Relaxed surfaces of KTi6N4O4 (P21/m)

Miller indices refer to the conventional cell with roughly a = 5.2 Å, b = 6.0 Å, c = 11.3 Å, beta = 89.5°. A slab's termination, or an adsorbate's site, needn't be the most stable one. Unless it was free, the lattice is the bulk crystal's, which may come from another functional.

A (001) slab (2 K, 8 N, 8 O and 12 Ti atoms), relaxed in RPBE:
30
Lattice="5.2345 0 0 0 6.0447 0 0 0 26.9952" pbc="T T F"
K 3.561 4.534 7.987
O 0.062 1.511 10.022
O 2.686 3.038 9.991
O 0.051 4.534 9.992
O 2.686 6.029 9.991
Ti 1.825 1.511 10.985
Ti 4.437 0.016 11.068
Ti 4.437 3.006 11.068
Ti 1.772 4.534 11.06
N 0.944 0.002 12.243
N 3.539 1.511 12.243
N 0.944 3.02 12.243
N 3.552 4.534 12.248
Ti 2.681 0 13.498
Ti 0.068 1.511 13.474
Ti 2.681 3.022 13.498
Ti 0.059 4.534 13.521
N 1.81 1.511 14.747
N 4.419 3.025 14.752
N 1.823 4.534 14.752
N 4.419 6.042 14.752
Ti 3.59 1.511 15.935
Ti 0.926 3.038 15.927
Ti 0.926 6.029 15.927
Ti 3.537 4.534 16.011
O 2.676 0.016 17.004
O 0.076 1.511 17.003
O 2.676 3.006 17.004
O 0.065 4.534 16.973
K 1.801 1.511 19.008

A (001) slab with CO added as an adsorbate (1 C, 4 K, 16 N, 17 O and 24 Ti atoms), relaxed in RPBE with the first 34 atoms held:
62
Lattice="5.2345 6.0447 0 -5.2345 6.0447 0 0 0 26.9952" pbc="T T F"
K -1.674 4.534 6.737
K 3.561 4.534 6.737
O -2.548 3.038 8.741
O 0.051 4.534 8.742
O -2.548 6.029 8.741
O 2.686 6.029 8.741
O -2.548 9.083 8.741
O 0.051 10.578 8.742
O 0.062 1.511 8.772
O 0.062 7.556 8.772
Ti -3.409 7.556 9.735
Ti 1.825 7.556 9.735
Ti -0.798 3.006 9.818
Ti -3.462 4.534 9.81
Ti 1.772 4.534 9.81
Ti -0.798 6.061 9.818
Ti 4.437 6.061 9.818
Ti -0.798 9.051 9.818
N 0.944 3.02 10.993
N -1.682 4.534 10.998
N 3.552 4.534 10.998
N -4.291 6.047 10.993
N 0.944 6.047 10.993
N -1.695 7.556 10.993
N 3.539 7.556 10.993
N 0.944 9.065 10.993
Ti 0.068 1.511 12.224
Ti -2.553 3.022 12.248
Ti -2.553 6.045 12.248
Ti 2.681 6.045 12.248
Ti 0.068 7.556 12.224
Ti -2.553 9.067 12.248
Ti 0.059 4.534 12.271
Ti 0.059 10.578 12.271
N -0.815 3.023 13.505
N -3.411 4.535 13.502
N 1.823 4.532 13.502
N -0.815 6.041 13.499
N 4.419 6.045 13.505
N -3.426 7.556 13.496
N 1.812 7.556 13.497
N -0.815 9.07 13.5
Ti 0.93 3.037 14.686
Ti -4.305 6.03 14.686
Ti 0.93 6.028 14.674
Ti -1.641 7.556 14.68
Ti 3.594 7.556 14.7
Ti 0.93 9.084 14.675
Ti -1.695 4.531 14.761
Ti 3.54 4.536 14.761
O 0.064 4.534 15.722
O -2.556 6.059 15.747
O 0.07 7.556 15.744
O -2.556 9.052 15.747
O 0.064 10.577 15.722
O 0.081 1.511 15.756
O -2.562 3.005 15.756
O 2.672 6.062 15.756
K -3.313 7.553 17.799
K 1.709 7.556 17.772
C -1.245 7.427 20.271
O -0.823 7.324 21.347

A (001) slab with CO added as an adsorbate (1 C, 4 K, 16 N, 17 O and 24 Ti atoms), relaxed in RPBE with the first 34 atoms held:
62
Lattice="5.2345 6.0447 0 -5.2345 6.0447 0 0 0 26.9952" pbc="T T F"
K -1.674 4.534 6.737
K 3.561 4.534 6.737
O -2.548 3.038 8.741
O 0.051 4.534 8.742
O -2.548 6.029 8.741
O 2.686 6.029 8.741
O -2.548 9.083 8.741
O 0.051 10.578 8.742
O 0.062 1.511 8.772
O 0.062 7.556 8.772
Ti -3.409 7.556 9.735
Ti 1.825 7.556 9.735
Ti -0.798 3.006 9.818
Ti -3.462 4.534 9.81
Ti 1.772 4.534 9.81
Ti -0.798 6.061 9.818
Ti 4.437 6.061 9.818
Ti -0.798 9.051 9.818
N 0.944 3.02 10.993
N -1.682 4.534 10.998
N 3.552 4.534 10.998
N -4.291 6.047 10.993
N 0.944 6.047 10.993
N -1.695 7.556 10.993
N 3.539 7.556 10.993
N 0.944 9.065 10.993
Ti 0.068 1.511 12.224
Ti -2.553 3.022 12.248
Ti -2.553 6.045 12.248
Ti 2.681 6.045 12.248
Ti 0.068 7.556 12.224
Ti -2.553 9.067 12.248
Ti 0.059 4.534 12.271
Ti 0.059 10.578 12.271
N -0.815 3.025 13.501
N -3.41 4.534 13.502
N 1.825 4.533 13.5
N -0.816 6.042 13.502
N 4.42 6.042 13.502
N -3.425 7.556 13.497
N 1.81 7.556 13.496
N -0.815 9.069 13.501
Ti 0.931 3.041 14.68
Ti -4.303 6.027 14.683
Ti 0.931 6.026 14.676
Ti -1.638 7.556 14.69
Ti 3.598 7.556 14.686
Ti 0.931 9.085 14.678
Ti -1.696 4.533 14.763
Ti 3.539 4.534 14.763
O 0.065 4.534 15.724
O 0.065 10.578 15.725
O 0.073 1.511 15.751
O -2.56 3.007 15.757
O -2.559 6.059 15.754
O 2.675 6.06 15.756
O 0.076 7.556 15.755
O -2.558 9.054 15.752
K 1.802 7.548 17.752
K -3.432 7.574 17.786
C 1.738 2.176 20.842
O 1.711 2.431 21.97
